Relaxed structures from a DFT study of aniline adsorbed on bare Rh(111)

They can include metastable forms and reference structures, such as a clean host or a free molecule. Learned potentials proposed many of the starting structures, and made any amorphous part.

A slab (C6H7NRh64), relaxed in r2SCAN+rVV10 with the first 32 atoms held:
78
Lattice="10.7142 0 0 -5.3571 9.2788 0 0 0 27" pbc="T T F"
Rh 0 1.546 5
Rh 2.679 1.546 5
Rh 5.357 1.546 5
Rh 8.036 1.546 5
Rh -1.339 3.866 5
Rh 1.339 3.866 5
Rh 4.018 3.866 5
Rh 6.696 3.866 5
Rh -2.679 6.186 5
Rh 0 6.186 5
Rh 2.679 6.186 5
Rh 5.357 6.186 5
Rh -4.018 8.506 5
Rh -1.339 8.506 5
Rh 1.339 8.506 5
Rh 4.018 8.506 5
Rh 1.339 0.773 7.187
Rh 4.018 0.773 7.187
Rh 6.696 0.773 7.187
Rh 9.375 0.773 7.187
Rh 0 3.093 7.187
Rh 2.679 3.093 7.187
Rh 5.357 3.093 7.187
Rh 8.036 3.093 7.187
Rh -1.339 5.413 7.187
Rh 1.339 5.413 7.187
Rh 4.018 5.413 7.187
Rh 6.696 5.413 7.187
Rh -2.679 7.732 7.187
Rh 0 7.732 7.187
Rh 2.679 7.732 7.187
Rh 5.357 7.732 7.187
Rh -1.338 2.33 9.329
Rh 1.34 2.335 9.337
Rh 4.013 2.336 9.345
Rh 6.686 2.329 9.33
Rh 2.68 4.643 9.35
Rh 8.031 4.643 9.34
Rh 4.011 6.947 9.35
Rh 1.341 6.957 9.335
Rh -2.688 9.276 9.331
Rh -0.011 9.277 9.321
Rh 2.678 9.276 9.322
Rh 5.353 9.276 9.332
Rh 0.014 4.648 9.366
Rh 5.338 4.649 9.36
Rh -1.333 6.943 9.369
Rh 6.673 6.944 9.359
Rh 2.665 1.505 11.47
Rh 5.363 1.527 11.477
Rh -0.011 1.554 11.481
Rh 8.035 1.555 11.482
Rh -1.358 3.859 11.489
Rh 6.722 3.857 11.485
Rh -2.71 6.184 11.499
Rh -4.037 8.502 11.488
Rh -1.365 8.515 11.486
Rh 1.315 8.564 11.456
Rh 4.016 8.553 11.476
Rh 1.345 3.838 11.562
Rh 4.051 3.802 11.629
Rh -0.035 6.223 11.584
Rh 2.638 6.243 11.563
Rh 5.312 6.193 11.642
C 1.919 5.66 13.546
C 3.275 3.603 13.649
C 1.946 4.202 13.566
C 4.427 5.845 13.629
C 3.099 6.463 13.633
C 4.463 4.391 13.679
N 0.606 6.235 13.658
H 3.329 2.575 13.994
H 5.381 3.928 14.026
H 0.608 7.199 13.977
H 3.014 7.494 13.968
H 1.154 3.71 14.134
H -0.031 5.67 14.213
H 5.21 6.378 14.17

A slab (C6H7NRh64), relaxed in r2SCAN+rVV10 with the first 32 atoms held:
78
Lattice="10.7142 0 0 -5.3571 9.2788 0 0 0 27" pbc="T T F"
Rh 0 1.546 5
Rh 2.679 1.546 5
Rh 5.357 1.546 5
Rh 8.036 1.546 5
Rh -1.339 3.866 5
Rh 1.339 3.866 5
Rh 4.018 3.866 5
Rh 6.696 3.866 5
Rh -2.679 6.186 5
Rh 0 6.186 5
Rh 2.679 6.186 5
Rh 5.357 6.186 5
Rh -4.018 8.506 5
Rh -1.339 8.506 5
Rh 1.339 8.506 5
Rh 4.018 8.506 5
Rh 1.339 0.773 7.187
Rh 4.018 0.773 7.187
Rh 6.696 0.773 7.187
Rh 9.375 0.773 7.187
Rh 0 3.093 7.187
Rh 2.679 3.093 7.187
Rh 5.357 3.093 7.187
Rh 8.036 3.093 7.187
Rh -1.339 5.413 7.187
Rh 1.339 5.413 7.187
Rh 4.018 5.413 7.187
Rh 6.696 5.413 7.187
Rh -2.679 7.732 7.187
Rh 0 7.732 7.187
Rh 2.679 7.732 7.187
Rh 5.357 7.732 7.187
Rh 2.67 0.006 9.33
Rh 5.36 0.004 9.327
Rh 1.324 2.316 9.341
Rh 4.019 2.331 9.32
Rh 6.708 2.317 9.342
Rh -2.668 4.626 9.347
Rh -0.016 4.627 9.347
Rh 2.668 4.649 9.332
Rh 5.364 4.646 9.334
Rh -1.345 6.955 9.333
Rh 1.336 6.965 9.336
Rh 8.042 0.015 9.354
Rh 10.697 0.013 9.354
Rh 9.369 2.318 9.357
Rh -4.021 6.969 9.35
Rh 4.015 6.987 9.356
Rh 2.706 1.56 11.468
Rh 5.311 1.557 11.475
Rh 1.368 3.893 11.473
Rh 4.009 3.886 11.483
Rh 6.652 3.897 11.477
Rh -2.675 6.182 11.493
Rh -0.019 6.184 11.489
Rh 2.672 6.197 11.486
Rh 5.349 6.196 11.49
Rh -3.997 8.491 11.495
Rh -1.343 8.506 11.48
Rh 1.295 8.483 11.48
Rh 0.061 1.557 11.587
Rh 7.951 1.558 11.609
Rh -1.329 3.849 11.638
Rh 3.998 8.52 11.595
C 9.319 0.022 13.609
C 8.118 0.852 13.641
C -1.271 2.992 13.618
C -0.128 0.737 13.724
C -0.063 2.165 13.651
C 8.177 2.276 13.652
H 7.2 0.37 13.967
H 0.851 2.637 14.004
H 7.299 2.825 13.98
H -4.425 8.287 14.03
H 1.875 0.424 14.064
N 0.957 0.013 14.171
H -1.225 3.934 14.166
H 3.907 8.362 14.161

A slab (C6H7NRh64), relaxed in rev-vdW-DF2 with the first 32 atoms held:
78
Lattice="10.7806 0 0 -5.3903 9.3363 0 0 0 27.1674" pbc="T T F"
Rh 0 1.556 5.031
Rh 2.696 1.556 5.031
Rh 5.39 1.556 5.031
Rh 8.086 1.556 5.031
Rh -1.347 3.89 5.031
Rh 1.347 3.89 5.031
Rh 4.043 3.89 5.031
Rh 6.737 3.89 5.031
Rh -2.696 6.224 5.031
Rh 0 6.224 5.031
Rh 2.696 6.224 5.031
Rh 5.39 6.224 5.031
Rh -4.043 8.559 5.031
Rh -1.347 8.559 5.031
Rh 1.347 8.559 5.031
Rh 4.043 8.559 5.031
Rh 1.347 0.778 7.232
Rh 4.043 0.778 7.232
Rh 6.737 0.778 7.232
Rh 9.433 0.778 7.232
Rh 0 3.112 7.232
Rh 2.696 3.112 7.232
Rh 5.39 3.112 7.232
Rh 8.086 3.112 7.232
Rh -1.347 5.447 7.232
Rh 1.347 5.447 7.232
Rh 4.043 5.447 7.232
Rh 6.738 5.447 7.232
Rh -2.696 7.78 7.232
Rh 0 7.78 7.232
Rh 2.696 7.78 7.232
Rh 5.39 7.78 7.232
Rh 8.084 0 9.382
Rh -1.347 2.345 9.39
Rh 1.348 2.348 9.397
Rh 4.038 2.35 9.405
Rh 6.728 2.343 9.39
Rh 0.013 4.677 9.426
Rh 2.698 4.672 9.41
Rh 5.372 4.678 9.42
Rh 8.08 4.672 9.399
Rh -1.341 6.987 9.429
Rh 1.349 7 9.396
Rh 4.036 6.993 9.409
Rh 6.714 6.988 9.419
Rh -2.705 9.333 9.391
Rh -0.012 9.335 9.381
Rh 5.386 9.335 9.392
Rh 2.683 1.514 11.542
Rh 5.397 1.537 11.549
Rh 1.325 8.616 11.529
Rh 4.041 8.606 11.547
Rh -0.009 1.563 11.554
Rh 8.085 1.565 11.555
Rh -1.365 3.883 11.562
Rh 1.357 3.86 11.627
Rh 6.765 3.881 11.557
Rh -2.725 6.222 11.572
Rh 2.655 6.28 11.631
Rh -4.061 8.554 11.561
Rh -1.371 8.567 11.559
Rh 4.077 3.826 11.696
Rh 5.344 6.231 11.706
Rh -0.033 6.259 11.65
C 1.972 4.224 13.643
C 1.935 5.687 13.618
C 3.306 3.63 13.727
C 4.45 5.883 13.711
N 0.615 6.259 13.733
C 3.117 6.498 13.711
C 4.495 4.426 13.758
H 3.365 2.597 14.082
H 5.42 3.965 14.112
H 0.613 7.232 14.058
H 3.029 7.533 14.055
H 1.177 3.723 14.215
H 5.239 6.426 14.246
H -0.027 5.684 14.289

A slab (C6H7NRh64), relaxed in vdW-DF2 with the first 32 atoms held:
78
Lattice="11.1738 0 0 -5.5869 9.6768 0 0 0 28.1583" pbc="T T F"
Rh 0 1.612 5.215
Rh 2.794 1.612 5.215
Rh 5.587 1.612 5.215
Rh 8.381 1.612 5.215
Rh -1.396 4.032 5.215
Rh 1.396 4.032 5.215
Rh 4.19 4.032 5.215
Rh 6.983 4.032 5.215
Rh -2.794 6.451 5.215
Rh 0 6.451 5.215
Rh 2.794 6.451 5.215
Rh 5.587 6.451 5.215
Rh -4.19 8.871 5.215
Rh -1.396 8.871 5.215
Rh 1.396 8.871 5.215
Rh 4.19 8.871 5.215
Rh 1.396 0.806 7.495
Rh 4.19 0.806 7.495
Rh 6.983 0.806 7.495
Rh 9.777 0.806 7.495
Rh 0 3.226 7.495
Rh 2.794 3.226 7.495
Rh 5.587 3.226 7.495
Rh 8.381 3.226 7.495
Rh -1.396 5.645 7.495
Rh 1.396 5.645 7.495
Rh 4.19 5.645 7.495
Rh 6.983 5.645 7.495
Rh -2.794 8.064 7.495
Rh 0 8.064 7.495
Rh 2.794 8.064 7.495
Rh 5.587 8.064 7.495
Rh 2.791 0.013 9.727
Rh 5.582 0 9.723
Rh 8.375 0 9.721
Rh 11.17 0.002 9.72
Rh -1.399 2.424 9.721
Rh 1.394 2.438 9.742
Rh 6.975 2.425 9.728
Rh -2.796 4.843 9.723
Rh 4.174 7.251 9.743
Rh 6.97 7.253 9.729
Rh 4.184 2.443 9.753
Rh 0.015 4.839 9.765
Rh 2.787 4.843 9.759
Rh 5.562 4.832 9.755
Rh -1.382 7.249 9.754
Rh 1.404 7.244 9.768
Rh -0.026 1.597 11.966
Rh 2.784 1.57 11.965
Rh 5.596 1.604 11.975
Rh 8.374 1.618 11.98
Rh -1.447 4.013 11.965
Rh 1.356 3.998 12.044
Rh 6.998 4.029 11.975
Rh -2.817 6.454 11.975
Rh 5.619 6.483 11.968
Rh -4.195 8.876 11.974
Rh -1.411 8.89 11.975
Rh 1.386 8.926 11.964
Rh 4.193 8.906 11.964
Rh 4.219 4.015 12.086
Rh -0.059 6.483 12.056
Rh 2.802 6.513 12.051
C 1.5 4.18 14.43
C 1.477 5.607 14.431
N 0.235 6.29 14.361
C 2.691 6.357 14.432
C 2.756 3.512 14.5
C 3.975 4.241 14.492
C 3.931 5.663 14.497
H 0.591 3.633 14.647
H 2.659 7.419 14.643
H 2.772 2.442 14.662
H 4.902 3.735 14.727
H -0.566 5.765 14.701
H 4.841 6.227 14.657
H 0.244 7.24 14.724
